Relaxed point defects in FeSn2C6N6 (P-3)

Each is one defect in a periodic cell, named by the atoms that it adds and removes. Nearby atoms may have rearranged, and its site needn't be the most stable one. Unless it was free, the lattice is the bulk crystal's, which may come from another functional.

O in place of one N atom (C36Fe6N35OSn12, atomic moments summing to 0.7 μB), loosely relaxed in r2SCAN+rVV10:
90
Lattice="0 12.3532 0 10.6982 6.1766 0 -3.5661 6.1766 -10.4342" pbc="T T T"
Fe 0.005 12.386 -10.4
Fe 3.56 18.501 -10.418
C -2.4 7.249 -9.446
C 0.353 10.862 -9.371
C -1.496 12.818 -9.382
C 5.676 12.816 -9.383
C 3.904 16.983 -9.353
C 2.078 18.981 -9.381
C 4.707 19.545 -9.373
C 7.471 23.176 -9.433
C 1.171 13.42 -9.345
N -1.671 7.987 -8.891
N -2.989 16.003 -8.854
N 0.64 9.879 -8.792
N -2.51 12.989 -8.799
N 4.719 13.076 -8.752
N 1.099 19.264 -8.794
N 5.423 20.263 -8.777
N 1.918 14.088 -8.733
N 4.176 16.021 -8.734
Sn 3.556 10.249 -8.271
Sn -0.016 16.509 -8.257
Sn 7.234 16.664 -8.34
Sn -0.021 8.243 -7.389
Sn 7.112 20.621 -7.367
Sn 3.659 14.369 -7.286
N -1.775 10.735 -6.955
N -1.211 5.5 -6.915
N 2.939 8.636 -6.854
N 5.295 10.441 -6.877
N 2.521 11.611 -6.808
N -0.624 14.881 -6.842
N 1.631 16.818 -6.803
N 6.062 17.75 -6.817
O 7.136 14.879 -6.736
C 6.541 13.908 -6.361
C 3.237 7.67 -6.253
C 5.92 11.24 -6.273
C -1.07 11.397 -6.291
C 8.494 11.941 -6.339
C 1.547 11.916 -6.224
C -0.306 13.92 -6.243
C 2.409 17.483 -6.228
C 5.076 18.022 -6.233
Fe 7.019 12.362 -5.263
Fe 0.054 12.403 -5.204
Fe 3.593 18.513 -5.203
C 8.188 13.433 -4.27
C 2.102 6.648 -4.176
C 4.736 7.222 -4.167
C 0.346 10.861 -4.182
C 7.444 10.852 -4.199
C 5.566 12.811 -4.172
C 9.253 19.032 -4.173
C 1.179 13.451 -4.138
C 3.913 17.009 -4.136
N 8.953 14.103 -3.676
N 1.104 6.918 -3.616
N 5.454 7.946 -3.581
N 0.558 9.854 -3.616
N 7.75 9.888 -3.594
N 8.266 19.289 -3.588
N 4.619 13.074 -3.524
N 1.87 14.175 -3.522
N 4.172 16.037 -3.526
Sn 0.005 4.139 -3.073
Sn 3.58 10.286 -3.08
Sn 7.109 16.473 -3.052
Sn -0.062 8.215 -2.227
Sn 7.154 8.274 -2.173
Sn 3.573 14.421 -2.095
N 2.464 11.615 -1.664
N 8.832 16.765 -1.65
N 1.687 4.467 -1.617
N 6.024 5.428 -1.601
N 2.965 8.683 -1.646
N 10.111 8.695 -1.634
N 5.265 10.577 -1.645
N 9.581 11.63 -1.648
N 6.571 14.828 -1.631
C -0.335 1.528 -1.053
C 1.483 11.884 -1.074
C 9.549 17.486 -1.06
C 2.418 5.168 -1.02
C 5.053 5.727 -1.01
C 3.23 7.722 -1.024
C 5.981 11.276 -1.029
C 8.607 11.863 -1.031
C 6.808 13.846 -1.03
Fe 0.006 12.355 -0.024

O in place of one N atom (C36Fe6N35OSn12, charge +1), relaxed in HSE06:
90
Lattice="0 12.3532 0 10.6982 6.1766 0 -3.5661 6.1766 -10.4342" pbc="T T T"
Fe -0.022 12.369 -10.425
Fe 7.134 12.36 -10.401
C 0.338 10.84 -9.394
C -1.508 12.78 -9.401
C 1.133 13.408 -9.388
C -3.208 16.996 -9.397
C 3.886 17.013 -9.397
C 2.073 19.008 -9.398
C 4.715 19.598 -9.402
C -2.43 7.248 -9.349
C 5.657 12.829 -9.343
N 0.593 9.864 -8.805
N -2.515 12.907 -8.799
N 1.863 14.103 -8.799
N -2.945 15.997 -8.847
N 4.105 16.026 -8.812
N 1.1 19.278 -8.808
N 5.445 20.299 -8.815
N -1.724 7.956 -8.743
N 4.701 13.116 -8.734
Sn 7.251 16.859 -8.469
Sn 3.544 10.291 -8.281
Sn 0.025 16.455 -8.307
Sn 0.022 8.242 -7.378
Sn 3.501 14.444 -7.382
Sn 7.112 20.642 -7.384
N 2.979 8.666 -6.867
N 5.3 10.537 -6.858
N -1.903 10.64 -6.88
N -0.596 14.817 -6.905
N 1.701 16.749 -6.859
N 6.033 17.836 -6.915
N -1.1 5.377 -6.839
N 2.466 11.601 -6.832
O 6.563 14.781 -6.735
C -2.062 5.669 -6.253
C 3.234 7.689 -6.277
C -1.164 11.306 -6.262
C 5.996 11.26 -6.263
C 1.489 11.875 -6.251
C -0.346 13.858 -6.283
C 2.422 17.46 -6.274
C 5.066 18.067 -6.299
C 6.812 13.803 -6.195
Fe -0.009 12.347 -5.223
Fe 7.135 12.35 -5.236
Fe 3.582 18.516 -5.247
C 2.101 6.639 -4.19
C 4.727 7.217 -4.194
C 0.325 10.829 -4.173
C 7.461 10.821 -4.172
C 5.645 12.813 -4.177
C 1.143 13.406 -4.182
C 8.301 13.379 -4.171
C 3.918 16.993 -4.2
C 9.208 19.003 -4.176
N 1.144 6.93 -3.586
N 5.442 7.915 -3.588
N 7.692 9.849 -3.575
N 0.571 9.856 -3.575
N 4.686 13.097 -3.582
N 1.866 14.104 -3.586
N 9.035 14.062 -3.578
N 4.151 16.02 -3.598
N 8.246 19.281 -3.573
Sn -0.007 4.102 -3.051
Sn 3.553 10.31 -3.043
Sn 7.14 16.491 -3.024
Sn 0.042 8.233 -2.155
Sn 3.547 14.426 -2.158
Sn 7.114 8.21 -2.146
N 1.699 4.414 -1.632
N 6.006 5.443 -1.622
N 2.969 8.692 -1.624
N 10.118 8.678 -1.611
N 5.252 10.606 -1.628
N 2.448 11.625 -1.623
N 9.596 11.597 -1.613
N 6.547 14.866 -1.628
N 8.816 16.795 -1.601
C -0.34 1.531 -1.006
C 2.412 5.128 -1.045
C 5.036 5.72 -1.034
C 3.212 7.716 -1.031
C 5.978 11.309 -1.041
C 1.485 11.902 -1.02
C 8.621 11.885 -1.036
C 6.793 13.886 -1.041
C 9.545 17.489 -1.008
Fe 7.13 12.364 -0.001

O in place of one N atom (C36Fe6N35OSn12, atomic moments summing to 0.7 μB), relaxed in HSE06:
90
Lattice="0 12.3532 0 10.6982 6.1766 0 -3.5661 6.1766 -10.4342" pbc="T T T"
Fe 0 12.384 -10.406
Fe 3.563 18.497 -10.412
C -2.398 7.252 -9.444
C 0.362 10.855 -9.38
C -1.503 12.815 -9.382
C 5.673 12.813 -9.388
C -3.221 16.994 -9.434
C 3.914 16.976 -9.354
C 2.071 18.977 -9.384
C 4.706 19.557 -9.375
C 1.172 13.421 -9.35
N -1.669 7.979 -8.891
N -2.994 16.001 -8.861
N 0.634 9.875 -8.804
N -2.508 12.999 -8.805
N 4.724 13.081 -8.763
N 1.1 19.267 -8.802
N 5.425 20.263 -8.783
N 1.925 14.079 -8.745
N 4.178 16.016 -8.742
Sn 3.552 10.262 -8.256
Sn 7.235 16.638 -8.322
Sn -0.021 16.502 -8.248
Sn -0.026 8.245 -7.406
Sn 7.124 20.624 -7.387
Sn 3.659 14.356 -7.3
N -1.205 5.494 -6.901
N 5.286 10.449 -6.868
N -1.784 10.738 -6.942
N 2.944 8.639 -6.847
N 2.514 11.607 -6.803
N -0.614 14.884 -6.833
N 1.632 16.824 -6.8
N 6.055 17.744 -6.81
O 7.13 14.881 -6.728
C 6.532 13.91 -6.356
C 3.23 7.674 -6.253
C 5.923 11.231 -6.27
C -1.073 11.389 -6.286
C 8.509 11.944 -6.329
C 1.55 11.92 -6.222
C -0.308 13.925 -6.238
C 2.411 17.479 -6.228
C 5.077 18.027 -6.233
Fe 7.019 12.363 -5.265
Fe 0.051 12.403 -5.204
Fe 3.589 18.517 -5.2
C 8.19 13.441 -4.271
C 2.091 6.645 -4.179
C 4.739 7.231 -4.174
C 0.352 10.857 -4.186
C 7.45 10.854 -4.202
C 5.565 12.811 -4.174
C 9.243 19.031 -4.177
C 1.177 13.457 -4.141
C 3.922 17.003 -4.146
N 8.956 14.103 -3.684
N 1.102 6.923 -3.623
N 5.46 7.943 -3.593
N 0.554 9.852 -3.626
N 7.737 9.889 -3.605
N 8.264 19.295 -3.598
N 4.623 13.083 -3.535
N 1.874 14.17 -3.531
N 4.17 16.034 -3.542
Sn -0.001 4.129 -3.056
Sn 3.574 10.293 -3.067
Sn 7.117 16.474 -3.035
Sn -0.067 8.227 -2.238
Sn 7.162 8.277 -2.183
Sn 3.57 14.415 -2.113
N 2.465 11.612 -1.656
N 1.684 4.468 -1.612
N 6.022 5.43 -1.594
N 2.971 8.688 -1.631
N 10.115 8.698 -1.623
N 5.261 10.58 -1.633
N 9.581 11.628 -1.638
N 6.575 14.829 -1.617
N 8.826 16.771 -1.641
C 1.493 11.887 -1.07
C 9.549 17.479 -1.056
C -0.339 1.534 -1.048
C 2.419 5.158 -1.022
C 5.058 5.733 -1.009
C 3.226 7.728 -1.016
C 5.981 11.271 -1.025
C 8.614 11.871 -1.028
C 6.801 13.848 -1.024
Fe 0.009 12.354 -0.024

O in place of one N atom (C36Fe6N35OSn12, charge -1), relaxed in HSE06:
90
Lattice="0 12.3532 0 10.6982 6.1766 0 -3.5661 6.1766 -10.4342" pbc="T T T"
Fe 3.599 18.414 -10.372
C -2.384 7.245 -9.518
C 0.348 10.851 -9.399
C -1.513 12.837 -9.431
C 5.692 12.814 -9.396
C 1.006 13.547 -9.419
C 2.11 18.933 -9.352
C 7.455 23.188 -9.445
C 4.004 16.907 -9.26
C 4.738 19.487 -9.342
N -1.634 7.966 -8.986
N 0.63 9.879 -8.812
N -2.456 13.148 -8.815
N 1.509 14.417 -8.822
N 1.142 19.289 -8.808
N 5.444 20.211 -8.759
N 7.638 22.207 -8.842
N 4.793 13.084 -8.702
N 4.36 16.018 -8.588
Sn 3.525 10.266 -8.261
Sn 0.09 16.393 -8.287
Sn 7.235 16.49 -8.246
Sn -0.069 8.19 -7.424
Sn 7.136 20.643 -7.372
Sn 4.115 14.349 -6.981
N -1.21 5.639 -6.926
N 5.252 10.5 -6.872
N -1.75 10.749 -6.938
N 2.984 8.631 -6.838
N 2.462 11.562 -6.816
O 7.264 14.814 -6.812
N -0.652 14.933 -6.762
N 1.623 16.865 -6.79
N 6.091 17.655 -6.716
C 8.481 12.042 -6.371
C 6.405 13.998 -6.413
C 5.891 11.3 -6.298
C -1.061 11.418 -6.279
C 3.259 7.667 -6.239
C 1.527 11.935 -6.228
C -0.327 13.966 -6.19
C 2.421 17.486 -6.216
C 5.113 17.992 -6.173
Fe 6.971 12.428 -5.296
Fe 0.046 12.431 -5.181
Fe 3.604 18.511 -5.174
C 8.152 13.491 -4.313
C 2.085 6.637 -4.186
C 0.351 10.868 -4.189
C 7.411 10.904 -4.244
C 5.548 12.851 -4.191
C 9.23 19.039 -4.164
C 4.735 7.233 -4.145
C 1.18 13.466 -4.122
C 3.922 17.001 -4.116
N 1.077 6.904 -3.658
N 8.934 14.133 -3.719
N 5.444 7.963 -3.569
N 0.553 9.853 -3.646
N 7.689 9.933 -3.646
N 8.238 19.298 -3.604
N 4.615 13.083 -3.519
N 1.885 14.169 -3.509
N 4.181 16.028 -3.521
Sn -0.01 4.123 -3.1
Sn 3.591 10.282 -3.072
Sn 7.102 16.425 -3.006
Sn -0.09 8.214 -2.278
Sn 7.163 8.315 -2.197
Sn 3.57 14.41 -2.091
N 1.664 4.415 -1.66
N 2.943 8.659 -1.684
N 10.079 8.682 -1.673
N 2.466 11.593 -1.669
N 9.582 11.607 -1.666
N 8.835 16.731 -1.651
N 6.043 5.392 -1.565
N 5.248 10.559 -1.602
N 6.616 14.751 -1.58
C -0.36 1.523 -1.095
C 2.398 5.104 -1.064
C 3.187 7.679 -1.095
C 1.483 11.87 -1.101
C 9.545 17.461 -1.077
C 5.058 5.705 -1.017
C 5.994 11.205 -0.976
C 8.633 11.805 -1.013
C 6.834 13.766 -0.989
Fe 0.001 12.352 -0.07
Fe 3.534 6.174 -0.036
